Relaxed surfaces of Rh4Ge (Cmmm)

Miller indices refer to the conventional cell with roughly a = 4.0 Å, b = 9.8 Å, c = 3.8 Å. A slab's termination, or an adsorbate's site, needn't be the most stable one. Unless it was free, the lattice is the bulk crystal's, which may come from another functional.

A (151) slab with Ge3 beyond the crystal's formula (9 Ge and 24 Rh atoms), relaxed in r2SCAN:
33
Lattice="5.5381 0 0 -1.4922 8.4656 0 0 0 24.702" pbc="T T F"
Ge 3.909 3.655 7.549
Rh 2.404 5.583 8.052
Ge -0.007 5.957 8.293
Rh 3.903 7.746 8.412
Rh 4.285 1.628 8.822
Rh 1.246 8.009 8.778
Ge 1.257 1.471 9.012
Rh 0.159 3.759 9.393
Rh 2.821 3.65 9.745
Rh 4.147 5.825 10.399
Rh 1.482 5.853 10.489
Ge 2.836 7.935 10.628
Rh 2.717 1.352 11.067
Rh 0.014 1.562 11.248
Rh 4.115 3.605 11.997
Rh 1.391 3.601 12.068
Ge 0 5.612 12.351
Rh 4.147 7.624 12.634
Rh 1.423 7.619 12.705
Rh 1.478 1.196 13.454
Rh 4.313 1.407 13.635
Ge 2.702 3.289 14.074
Rh 4.056 5.372 14.213
Rh 1.391 5.399 14.303
Rh 2.717 7.574 14.957
Rh -0.159 7.465 15.309
Ge 0.235 1.288 15.69
Rh 2.745 1.131 15.88
Rh 4.292 3.215 15.924
Rh 1.635 3.479 16.29
Ge 0.007 5.267 16.409
Rh 3.135 5.642 16.65
Ge 1.629 7.57 17.153

A (151) slab with Ge8Rh2 beyond the crystal's formula (20 Ge and 50 Rh atoms, net moment 11.6 μB), relaxed in r2SCAN:
70
Lattice="9.3827 0 0 -4.7761 9.9935 0 0 0 25.4983" pbc="T T F"
Rh -1.192 7.118 7.823
Ge 1.168 2.115 7.88
Ge 0.033 4.872 8.021
Ge -2.157 9.461 8.041
Rh 3.602 1.712 8.349
Rh 2.399 4.261 8.35
Rh 1.474 6.898 8.429
Ge 2.747 9.034 8.425
Rh 0.31 9.356 8.427
Ge 6.1 1.638 8.544
Ge 3.865 6.281 8.544
Rh 5.04 8.526 8.968
Rh 8.595 1.154 9.078
Rh 7.395 3.676 9.06
Rh 6.203 6.103 9.265
Rh 1.692 0.777 10.084
Rh 0.502 3.303 10.084
Rh -0.665 5.848 10.138
Rh -1.841 8.269 10.165
Ge 2.936 2.941 10.356
Ge 0.56 7.957 10.429
Rh 6.507 0.135 10.649
Rh 5.347 2.571 10.701
Rh 4.101 5.092 10.679
Rh 3 7.557 10.695
Rh 4.256 9.739 11.347
Rh 7.886 2.325 11.446
Rh 6.646 4.732 11.449
Rh 5.498 7.335 11.518
Ge -0.323 4.432 12.076
Ge -2.742 9.466 12.131
Rh 3.303 1.583 12.369
Rh 2.131 4.114 12.403
Rh 0.941 6.565 12.382
Rh -0.24 9.118 12.43
Rh 5.862 1.266 13.068
Rh 4.682 3.818 13.116
Rh 3.491 6.27 13.096
Rh 2.319 8.8 13.13
Ge 8.365 0.918 13.367
Ge 5.946 5.951 13.422
Rh 0.125 3.049 13.98
Rh -1.024 5.652 14.049
Rh -2.264 8.058 14.052
Rh 1.367 0.645 14.151
Rh 3.892 0.255 14.849
Rh 2.623 2.827 14.804
Rh 1.521 5.291 14.819
Rh 0.276 7.813 14.797
Ge 5.062 2.426 15.069
Ge 2.687 7.443 15.142
Rh 7.463 2.115 15.333
Rh 6.287 4.536 15.361
Rh 5.12 7.08 15.415
Rh 3.93 9.607 15.414
Rh -0.581 4.28 16.234
Rh -1.773 6.708 16.438
Rh -2.973 9.23 16.421
Rh 0.582 1.858 16.531
Ge 1.757 4.102 16.955
Ge -0.478 8.745 16.955
Rh 5.312 1.028 17.072
Ge 2.876 1.349 17.073
Rh 4.148 3.485 17.069
Rh 3.223 6.123 17.148
Rh 2.02 8.672 17.15
Ge 7.78 0.923 17.458
Ge 5.589 5.511 17.477
Ge 4.454 8.269 17.618
Rh 6.815 3.266 17.675

A (151) slab with Ge7 beyond the crystal's formula (20 Ge and 52 Rh atoms, net moment 12.2 μB), relaxed in r2SCAN:
72
Lattice="8.5961 0 0 1.9227 10.908 0 0 0 25.4983" pbc="T T F"
Ge 1.064 5.441 7.163
Ge 2.338 1.278 7.817
Rh 2.764 3.784 7.822
Rh 3.193 6.465 7.826
Ge 3.782 8.959 8.091
Rh 5.957 10.266 8.277
Ge 6.468 0.303 8.403
Rh 4.754 2.034 8.38
Ge 6.92 3.224 8.539
Rh 5.025 4.757 8.498
Rh 5.614 7.43 8.504
Ge 7.786 8.403 8.544
Rh 10.006 9.482 8.938
Rh 8.646 1.395 9.036
Rh 9.04 4.121 9.103
Rh 9.529 6.804 9.226
Rh 3.76 10.55 10.015
Rh 2.394 2.41 10.052
Rh 2.891 5.076 10.085
Rh 3.262 7.783 10.219
Ge 4.057 0.654 10.384
Ge 5.095 6.168 10.482
Rh 6.296 1.796 10.601
Rh 7.736 9.864 10.646
Rh 6.849 4.439 10.737
Rh 7.312 7.217 10.711
Rh 8.11 0.026 11.241
Rh 8.762 2.696 11.494
Rh 9.172 5.434 11.464
Rh 9.684 8.284 11.543
Ge 2.327 3.777 12.076
Ge 3.239 9.413 12.114
Rh 4.163 2.104 12.378
Rh 4.567 4.804 12.413
Rh 5.515 10.273 12.4
Rh 5.051 7.594 12.479
Rh 6.521 3.041 13.019
Rh 6.057 0.362 13.099
Rh 7.005 5.831 13.085
Rh 7.409 8.531 13.12
Ge 8.333 1.222 13.384
Ge 9.245 6.858 13.423
Rh 1.888 2.351 13.955
Rh 2.4 5.201 14.034
Rh 2.81 7.939 14.004
Rh 3.462 10.609 14.257
Rh 4.26 3.418 14.787
Rh 4.723 6.196 14.762
Rh 3.836 0.771 14.852
Rh 5.276 8.839 14.898
Ge 6.477 4.467 15.016
Ge 7.515 9.981 15.115
Rh 8.31 2.852 15.279
Rh 8.681 5.559 15.414
Rh 9.178 8.225 15.446
Rh 7.812 0.085 15.483
Rh 2.043 3.831 16.272
Rh 2.532 6.514 16.395
Rh 2.926 9.24 16.462
Rh 1.566 1.152 16.561
Ge 3.786 2.232 16.955
Rh 5.958 3.205 16.994
Rh 6.547 5.878 17.001
Ge 4.652 7.411 16.959
Rh 6.818 8.601 17.119
Ge 5.104 10.332 17.096
Rh 5.615 0.369 17.222
Ge 7.79 1.676 17.407
Rh 8.379 4.17 17.673
Rh 8.808 6.851 17.676
Ge 9.234 9.357 17.681
Ge 1.912 5.194 18.335

A (151) slab with GeRh2 beyond the crystal's formula (14 Ge and 54 Rh atoms, net moment 19.2 μB), relaxed in r2SCAN:
68
Lattice="8.5961 0 0 1.9227 10.908 0 0 0 24.8196" pbc="T T F"
Rh 5.517 1.767 7.606
Ge 6.265 4.337 7.583
Ge 7.352 10.062 7.569
Rh 8.452 5.522 8.081
Rh 7.616 0.078 8.176
Rh 8.007 2.716 8.199
Rh 9.065 8.259 8.164
Rh 1.733 3.834 8.543
Rh 2.356 6.542 8.721
Rh 2.86 9.217 8.721
Rh 1.371 1.155 8.773
Rh 4.2 4.656 8.824
Rh 5.268 10.39 8.778
Ge 4.686 7.537 9.023
Ge 3.609 2.169 9.052
Rh 6.929 8.516 9.647
Rh 6.456 5.851 9.715
Rh 5.571 0.37 9.878
Rh 5.996 3.092 9.868
Rh 8.419 4.129 10.414
Rh 8.881 6.802 10.375
Rh 9.389 9.571 10.434
Rh 7.949 1.364 10.53
Ge 2.084 5.039 10.655
Ge 3.084 10.615 10.71
Rh 4.186 6.26 11.114
Rh 3.311 0.853 11.181
Rh 4.783 8.914 11.189
Rh 3.862 3.464 11.389
Rh 6.652 7.175 12.042
Rh 6.143 4.556 12.102
Rh 7.096 9.925 12.068
Rh 5.74 1.738 12.177
Ge 7.906 2.874 12.436
Ge 8.842 8.188 12.383
Rh 2.411 9.325 12.642
Rh 2.008 6.507 12.717
Rh 1.055 1.138 12.751
Rh 1.5 3.888 12.777
Rh 4.289 7.599 13.431
Rh 3.368 2.149 13.63
Rh 4.841 10.21 13.638
Rh 3.965 4.803 13.706
Ge 5.067 0.448 14.11
Ge 6.067 6.024 14.164
Rh 8.799 9.699 14.29
Rh 7.358 1.491 14.385
Rh 7.866 4.261 14.444
Rh 8.328 6.934 14.406
Rh 2.581 10.693 14.942
Rh 2.156 7.971 14.951
Rh 1.695 5.212 15.104
Rh 1.222 2.547 15.173
Ge 3.466 3.526 15.797
Ge 4.543 8.894 15.768
Rh 2.883 0.673 16.042
Rh 3.951 6.407 15.995
Rh 6.78 9.908 16.047
Rh 5.292 1.846 16.099
Rh 5.795 4.521 16.099
Rh 6.419 7.229 16.276
Rh 7.209 0.077 16.643
Rh 8.741 8.347 16.621
Rh 7.682 2.804 16.656
Rh 8.295 5.541 16.738
Ge 1.886 6.726 17.236
Rh 2.635 9.296 17.214
Ge 0.8 1.001 17.251

A (151) slab with GeRh2 beyond the crystal's formula (7 Ge and 26 Rh atoms, net moment 12.3 μB), relaxed in r2SCAN:
33
Lattice="5.5381 0 0 -1.4922 8.4656 0 0 0 24.702" pbc="T T F"
Ge 4.132 3.912 7.567
Rh 0.006 5.882 8.142
Rh 2.746 5.891 8.105
Rh 4.157 1.733 8.662
Rh -1.383 8.037 8.72
Rh 1.27 8.041 8.779
Ge 1.42 1.695 8.966
Rh 0.067 3.695 9.616
Rh 2.758 3.747 9.675
Rh 1.404 5.901 10.395
Rh 4.136 5.903 10.381
Ge 2.753 7.951 10.714
Rh 2.76 1.43 11.086
Rh 0.065 1.492 11.181
Rh 1.412 3.635 12.015
Rh 4.18 3.567 11.972
Ge 0 5.612 12.351
Rh 4.126 7.589 12.687
Rh 1.358 7.657 12.73
Rh 1.427 1.267 13.521
Rh 4.271 1.329 13.616
Ge 2.785 3.273 13.988
Rh 1.402 5.322 14.321
Rh 4.134 5.324 14.307
Rh 2.78 7.477 15.027
Rh -0.067 7.529 15.086
Ge 0.073 1.064 15.736
Rh 4.268 3.184 15.923
Rh 2.874 1.026 16.04
Rh 1.383 3.188 15.982
Rh -0.006 5.342 16.56
Rh 2.792 5.334 16.597
Ge 1.406 7.312 17.135

A (151) slab with Rh2 beyond the crystal's formula (14 Ge and 58 Rh atoms, net moment 11.8 μB), relaxed in r2SCAN:
72
Lattice="5.5381 0 0 2.5537 16.9312 0 0 0 26.2947" pbc="T T F"
Rh 4.396 5.586 7.905
Rh 3.844 15.738 8.242
Ge 6.814 16.027 8.162
Ge 2.9 7.494 8.352
Rh 2.774 1.031 8.703
Rh 5.534 1.127 8.832
Rh 6.96 9.47 8.827
Rh 4.206 9.533 8.908
Rh 1.388 3.275 9.112
Rh 4.067 3.287 9.063
Rh 2.776 11.666 9.238
Rh 5.556 11.728 9.286
Rh 6.971 13.976 9.462
Ge 4.102 13.761 9.617
Rh 2.703 5.454 9.809
Ge 5.753 5.544 9.805
Rh 5.402 15.994 10.432
Rh 4.214 7.49 10.547
Rh 2.636 16.067 10.516
Rh 1.39 7.615 10.632
Rh 1.487 1.344 11.082
Rh 4.133 1.26 11.119
Rh 2.788 9.801 11.122
Rh 5.585 9.79 11.14
Ge 2.824 3.427 11.325
Rh 5.492 3.503 11.27
Ge 6.959 11.87 11.297
Rh 5.443 13.741 11.768
Rh 2.783 13.863 11.853
Rh 1.407 5.448 12.159
Rh 4.118 5.49 12.24
Rh 6.831 15.961 12.784
Rh 4.171 16.095 12.816
Rh 2.727 7.632 12.936
Rh 5.56 7.619 12.931
Ge 5.624 1.085 13.147
Ge 4.132 9.55 13.147
Rh 2.704 11.481 13.364
Rh 5.537 11.469 13.358
Rh 4.093 3.005 13.478
Rh 1.434 3.14 13.511
Rh 4.146 13.611 14.055
Rh 6.857 13.652 14.136
Rh 5.481 5.238 14.442
Rh 2.821 5.359 14.527
Ge 1.305 7.23 14.998
Rh 2.772 15.597 15.025
Ge 5.44 15.673 14.97
Rh 4.223 0.825 15.213
Rh 1.577 0.909 15.176
Rh 2.679 9.31 15.155
Rh 5.477 9.3 15.172
Rh 6.874 11.486 15.662
Rh 4.05 11.61 15.747
Rh 5.628 3.034 15.778
Rh 2.862 3.107 15.863
Ge 2.511 13.556 16.49
Rh 5.561 13.647 16.486
Ge 4.162 5.339 16.678
Rh 1.294 5.125 16.833
Rh 2.708 7.372 17.009
Rh 5.488 7.434 17.057
Rh 4.197 15.813 17.231
Rh 6.876 15.826 17.183
Rh 4.058 9.567 17.387
Rh 0.176 1.042 17.462
Rh 6.842 9.631 17.468
Rh 2.936 1.138 17.592
Ge 5.364 11.607 17.943
Ge 1.45 3.074 18.132
Rh 4.42 3.363 18.053
Rh 3.868 13.514 18.39

A (151) slab with Ge9Rh2 beyond the crystal's formula (20 Ge and 46 Rh atoms, net moment 2.7 μB), relaxed in r2SCAN:
66
Lattice="8.5961 0 0 1.9227 10.908 0 0 0 24.702" pbc="T T F"
Ge 4.226 0.94 7.319
Ge 4.966 6.426 7.557
Rh 7.034 7.713 8.048
Rh 6.359 1.749 8.063
Ge 7.946 10.024 8.283
Ge 6.88 4.229 8.357
Rh 8.844 5.701 8.428
Rh 2.831 6.494 8.729
Rh 8.335 0.058 8.812
Rh 9.544 8.273 8.8
Rh 8.851 2.791 8.853
Ge 1.949 1.051 8.986
Ge 2.266 4.095 8.999
Ge 3.276 9.082 8.954
Rh 5.532 10.164 9.212
Rh 4.684 4.75 9.398
Rh 4.074 2.128 9.49
Rh 5.091 7.513 9.766
Rh 5.997 0.359 10.4
Rh 6.437 2.981 10.449
Rh 6.972 5.793 10.416
Rh 7.41 8.461 10.501
Ge 9.214 6.746 10.643
Ge 8.241 1.41 10.844
Rh 1.871 2.565 11.109
Rh 2.781 7.927 11.104
Rh 3.375 10.574 11.094
Rh 2.511 5.207 11.227
Rh 3.726 0.751 11.816
Rh 4.283 3.504 11.986
Rh 4.781 6.215 11.999
Rh 5.187 8.954 12.069
Ge 6.53 4.449 12.347
Ge 7.408 9.965 12.355
Rh 8.751 5.459 12.633
Rh 7.732 0.002 12.716
Rh 9.157 8.199 12.703
Rh 8.29 2.754 12.886
Rh 2.831 9.206 13.475
Rh 1.548 0.941 13.593
Rh 1.967 3.84 13.608
Rh 2.561 6.486 13.598
Ge 3.774 2.096 13.858
Ge 4.724 7.667 14.059
Rh 6.528 5.953 14.201
Rh 5.579 0.525 14.253
Rh 6.018 3.146 14.302
Rh 6.966 8.621 14.286
Rh 8.847 6.901 14.936
Rh 7.941 1.378 15.212
Rh 9.255 9.663 15.304
Rh 8.406 4.25 15.49
Ge 1.47 2.455 15.716
Ge 2.066 5.332 15.748
Ge 3.076 10.318 15.703
Rh 3.164 0.715 15.849
Rh 3.68 3.447 15.89
Rh 4.394 6.141 15.902
Rh 2.511 7.92 15.973
Rh 5.094 8.712 16.274
Ge 7.058 10.184 16.345
Ge 5.992 4.39 16.419
Rh 5.656 1.756 16.639
Rh 6.904 6.7 16.654
Ge 8.972 7.988 17.145
Ge 7.789 2.565 17.383

A (151) slab with Ge4Rh2 beyond the crystal's formula (16 Ge and 50 Rh atoms, net moment 17.8 μB), relaxed in r2SCAN:
66
Lattice="9.3827 0 0 -4.7761 9.9935 0 0 0 27.0924" pbc="T T F"
Ge 6.161 1.517 8.846
Ge 3.696 6.352 8.774
Ge 1.647 0.471 9.007
Rh 4.812 8.486 9.207
Rh 7.338 3.651 9.331
Rh 6.11 6.029 9.334
Rh 8.729 1.234 9.421
Rh 3.937 0.744 9.825
Rh 0.588 3.619 9.775
Rh -2.015 8.281 9.824
Rh -0.756 5.905 9.992
Ge 2.952 2.957 10.141
Ge 0.449 8.061 10.191
Rh 6.527 0.06 10.739
Rh 4.083 5.032 10.769
Rh 2.817 7.502 10.753
Rh 5.397 2.666 10.93
Rh 1.078 1.695 11.426
Rh 5.463 7.309 11.52
Rh 4.204 9.563 11.535
Rh 7.888 2.35 11.623
Rh 6.699 4.841 11.608
Ge -0.236 4.476 11.895
Ge -2.607 9.451 11.856
Rh 2.168 4.056 12.342
Rh 0.814 6.633 12.269
Rh -0.203 9.134 12.411
Rh 3.46 1.643 12.462
Rh 3.377 6.294 13.094
Rh 5.966 1.284 13.18
Rh 2.304 8.768 13.225
Rh 4.729 3.854 13.258
Ge 8.387 0.834 13.528
Ge 5.789 6.036 13.564
Rh 0.063 3.016 13.835
Rh -1.174 5.586 13.912
Rh -2.288 8.096 13.867
Rh 1.415 0.576 13.999
Rh 1.332 5.227 14.63
Rh 0.22 7.73 14.682
Rh 3.978 0.237 14.823
Rh 2.624 2.814 14.751
Ge 5.028 2.394 15.198
Ge 2.623 7.412 15.237
Rh 7.476 2.029 15.484
Rh 6.287 4.52 15.469
Rh 5.195 7.3 15.558
Rh 3.937 9.555 15.573
Rh 3.714 5.176 15.666
Rh -0.605 4.205 16.162
Rh 0.709 1.839 16.323
Rh -2.801 9.362 16.339
Rh -1.734 6.81 16.353
Ge -0.432 8.802 16.901
Ge 1.84 3.913 16.951
Rh 5.549 0.965 17.1
Rh 4.204 3.251 17.318
Rh 0.856 6.126 17.268
Rh 2.031 8.582 17.269
Rh 5.447 5.636 17.672
Rh 8.065 0.841 17.758
Rh 6.837 3.22 17.761
Rh 4.587 8.378 17.885
Ge 3.145 6.399 18.085
Ge -1.368 5.353 18.247
Ge 1.096 0.518 18.319

A (151) slab with Ge10Rh2 beyond the crystal's formula (22 Ge and 50 Rh atoms, net moment 10 μB), relaxed in r2SCAN:
72
Lattice="8.5961 0 0 1.9227 10.908 0 0 0 25.4983" pbc="T T F"
Ge 9.482 5.289 7.07
Ge 2.35 1.276 7.845
Rh 2.735 3.773 7.819
Ge 3.264 6.262 7.879
Ge 3.748 9.16 8.112
Rh 6.004 10.222 8.329
Ge 6.48 0.29 8.406
Rh 4.751 1.998 8.377
Rh 5.416 7.419 8.37
Ge 6.95 3.165 8.526
Ge 7.728 8.358 8.519
Rh 5.066 4.653 8.584
Rh 10.007 9.496 8.961
Rh 8.667 1.396 9.065
Rh 9.036 4.128 9.108
Rh 9.632 6.812 9.062
Rh 2.414 2.429 10.073
Rh 2.873 5.094 10.114
Rh 3.784 10.597 10.093
Rh 3.289 7.819 10.177
Ge 4.082 0.673 10.419
Ge 5.112 6.181 10.474
Rh 6.31 1.787 10.601
Rh 7.313 7.199 10.629
Rh 7.751 9.854 10.636
Rh 6.837 4.421 10.743
Rh 8.111 0.017 11.296
Rh 9.16 5.456 11.409
Rh 8.754 2.712 11.506
Rh 9.679 8.265 11.486
Ge 2.301 3.785 12.112
Ge 3.243 9.359 12.108
Rh 4.145 2.117 12.408
Rh 4.544 4.815 12.413
Rh 5.527 10.263 12.416
Rh 5.076 7.588 12.456
Rh 6.496 3.047 13.042
Rh 6.045 0.371 13.082
Rh 7.028 5.82 13.085
Rh 7.427 8.518 13.091
Ge 8.329 1.276 13.391
Ge 9.271 6.85 13.386
Rh 1.894 2.37 14.012
Rh 2.818 7.922 13.992
Rh 2.412 5.179 14.09
Rh 3.461 10.618 14.202
Rh 4.735 6.214 14.755
Rh 3.821 0.78 14.862
Rh 4.259 3.436 14.869
Rh 5.262 8.848 14.897
Ge 6.46 4.453 15.024
Ge 7.49 9.962 15.08
Rh 8.283 2.816 15.321
Rh 7.788 0.038 15.405
Rh 8.699 5.541 15.385
Rh 9.158 8.206 15.426
Rh 1.94 3.823 16.436
Rh 2.536 6.507 16.39
Rh 2.905 9.239 16.433
Rh 1.565 1.139 16.537
Rh 6.506 5.982 16.914
Ge 3.844 2.277 16.979
Ge 4.622 7.47 16.972
Rh 6.156 3.216 17.128
Rh 6.821 8.637 17.122
Ge 5.092 10.345 17.092
Rh 5.568 0.413 17.169
Ge 7.824 1.475 17.386
Ge 8.308 4.373 17.62
Rh 8.837 6.862 17.679
Ge 9.222 9.359 17.653
Ge 2.09 5.346 18.429

A (151) slab (7 Ge and 28 Rh atoms, net moment 14 μB), relaxed in r2SCAN with the first 11 atoms held:
35
Lattice="5.5381 0 0 -1.4922 8.4656 0 0 0 24.8196" pbc="T T F"
Ge 0.086 1.085 10.816
Rh 4.218 3.059 11.215
Rh 1.449 3.1 11.273
Rh 0.043 5.271 11.952
Rh 2.812 5.312 12.011
Ge 1.406 7.286 12.41
Rh 1.492 0.795 12.809
Rh 4.261 0.836 12.867
Rh 2.855 3.007 13.546
Rh 0.086 3.049 13.605
Ge 4.218 5.023 14.004
Rh 2.845 5.169 7.462
Ge -0.007 5.438 7.464
Rh 4.154 7.446 8.12
Rh 1.406 7.435 8.16
Rh 0.03 3.339 8.739
Rh 4.195 1.143 8.794
Rh 1.491 1.153 8.759
Ge 2.836 3.244 9.016
Rh 1.434 5.318 9.704
Rh 4.185 5.375 9.75
Rh 2.797 7.548 10.447
Rh 0.006 7.556 10.434
Rh 0.015 7.025 14.372
Rh 2.806 7.017 14.386
Rh 0.119 0.733 15.069
Rh 2.87 0.789 15.116
Ge 1.468 2.863 15.804
Rh 0.109 4.964 16.026
Rh 4.274 2.768 16.08
Rh 2.813 4.955 16.06
Rh 1.406 7.138 16.66
Rh 4.196 7.127 16.7
Ge 4.311 0.669 17.356
Rh 1.459 0.939 17.357

A (151) slab with Ge6Rh2 beyond the crystal's formula (18 Ge and 50 Rh atoms, net moment 18 μB), relaxed in r2SCAN:
68
Lattice="5.5381 0 0 2.5537 16.9312 0 0 0 27.0924" pbc="T T F"
Ge 5.596 0.967 7.788
Ge 5.393 10.49 8.172
Ge 5.403 14.721 8.685
Ge 1.291 6.223 8.788
Rh 5.465 8.222 9.238
Rh 4.037 16.675 9.243
Rh 2.728 8.134 9.321
Rh 6.722 16.718 9.323
Rh 5.329 12.515 9.667
Rh 2.796 1.922 10.01
Rh 5.489 1.947 10.007
Rh 6.907 10.351 10.047
Rh 3.951 10.31 10.099
Ge 2.674 12.488 10.176
Ge 4.139 3.95 10.261
Rh 2.724 5.86 10.724
Rh 6.821 14.459 10.739
Rh 5.501 5.926 10.793
Rh 4.002 14.528 10.818
Rh 4.133 8.045 11.557
Rh 1.331 8.106 11.555
Rh 2.633 16.621 11.593
Rh 5.351 16.667 11.638
Ge 1.412 1.751 11.963
Ge 5.457 10.12 12.002
Rh 4.024 12.151 12.26
Rh 6.825 12.198 12.318
Rh 2.804 3.717 12.428
Rh 5.507 3.691 12.355
Rh 1.387 5.821 13.102
Rh 5.43 14.309 13.109
Rh 2.648 14.353 13.138
Rh 4.11 5.881 13.179
Ge 2.726 7.876 13.546
Ge 6.772 16.342 13.546
Rh 6.88 9.871 13.913
Rh 2.804 1.399 13.954
Rh 5.56 1.443 13.983
Rh 4.065 9.931 13.991
Rh 2.648 12.035 14.665
Rh 5.483 12.061 14.737
Rh 1.428 3.601 14.833
Rh 4.165 3.554 14.775
Ge 5.533 5.632 15.091
Ge 4.04 14.001 15.13
Rh 4.12 7.646 15.537
Rh 1.319 7.707 15.536
Rh 2.654 16.016 15.454
Rh 5.373 16.062 15.5
Rh 1.45 1.224 16.274
Rh 5.489 9.826 16.299
Rh 4.169 1.293 16.353
Rh 2.728 9.892 16.368
Ge 6.851 11.802 16.831
Ge 2.778 3.264 16.916
Rh 1.501 5.442 16.994
Rh 4.084 5.401 17.045
Rh 2.656 13.83 17.082
Rh 5.501 13.805 17.086
Rh 5.661 3.237 17.425
Rh 2.724 7.618 17.771
Rh 3.969 16.008 17.849
Rh 6.822 15.965 17.77
Rh 5.525 7.53 17.854
Ge 4.161 9.529 18.305
Ge 5.587 1.031 18.408
Ge 5.597 5.262 18.92
Ge 5.395 14.785 19.305

A (151) slab with Ge9Rh2 beyond the crystal's formula (20 Ge and 46 Rh atoms, net moment 12.7 μB), relaxed in r2SCAN:
66
Lattice="5.5381 0 0 2.5537 16.9312 0 0 0 24.702" pbc="T T F"
Ge 2.775 9.489 7.402
Ge 3.949 3.839 7.51
Ge 2.467 12.154 7.629
Rh 2.641 5.867 8.089
Rh 6.65 14.166 8.067
Ge 4.133 14.415 8.34
Ge 5.685 6.172 8.392
Rh 2.517 16.356 8.566
Rh 4.263 1.725 8.733
Rh 4.167 8.124 8.727
Rh 1.377 8.285 8.84
Rh 5.304 16.535 8.776
Ge 1.33 1.629 8.921
Ge 5.429 10.161 9.099
Rh 5.625 3.859 9.382
Rh 4.059 12.132 9.51
Rh 2.758 3.731 9.646
Rh 6.82 12.087 9.727
Rh 4.15 5.892 10.398
Rh 2.661 14.312 10.386
Rh 1.497 5.914 10.497
Rh 5.521 14.264 10.469
Ge 6.797 16.368 10.663
Ge 2.796 7.954 10.77
Rh 2.745 1.407 11.019
Rh 5.584 1.502 11.122
Rh 6.821 9.878 11.207
Rh 4.109 9.956 11.252
Rh 4.156 3.569 11.891
Rh 1.368 3.609 11.982
Rh 2.676 12.034 11.958
Rh 5.435 12.069 12.084
Ge 5.538 5.612 12.351
Ge 4.046 14.078 12.351
Rh 2.657 16.086 12.618
Rh 4.17 7.616 12.72
Rh 5.416 16.122 12.744
Rh 1.382 7.656 12.811
Rh 1.429 1.268 13.45
Rh 4.256 1.347 13.495
Rh 5.492 9.723 13.58
Rh 2.793 9.818 13.683
Ge 2.742 3.271 13.932
Ge 6.833 11.787 14.039
Rh 4.042 5.31 14.205
Rh 2.571 13.892 14.233
Rh 1.388 5.332 14.304
Rh 5.431 13.844 14.316
Rh 6.81 16.069 14.975
Rh 2.781 7.493 15.056
Rh 4.032 16.024 15.192
Rh 5.452 7.365 15.32
Ge 5.647 1.063 15.603
Ge 4.208 9.596 15.781
Rh 4.162 2.94 15.862
Rh 2.788 11.62 15.926
Rh 1.371 3.1 15.975
Rh 6.813 9.5 15.969
Rh 5.575 11.8 16.136
Ge 5.392 5.053 16.31
Ge 3.959 13.741 16.362
Rh 2.897 5.358 16.613
Rh 6.98 13.989 16.635
Ge 5.625 16.001 17.073
Ge 1.589 7.385 17.192
Ge 2.763 1.735 17.3
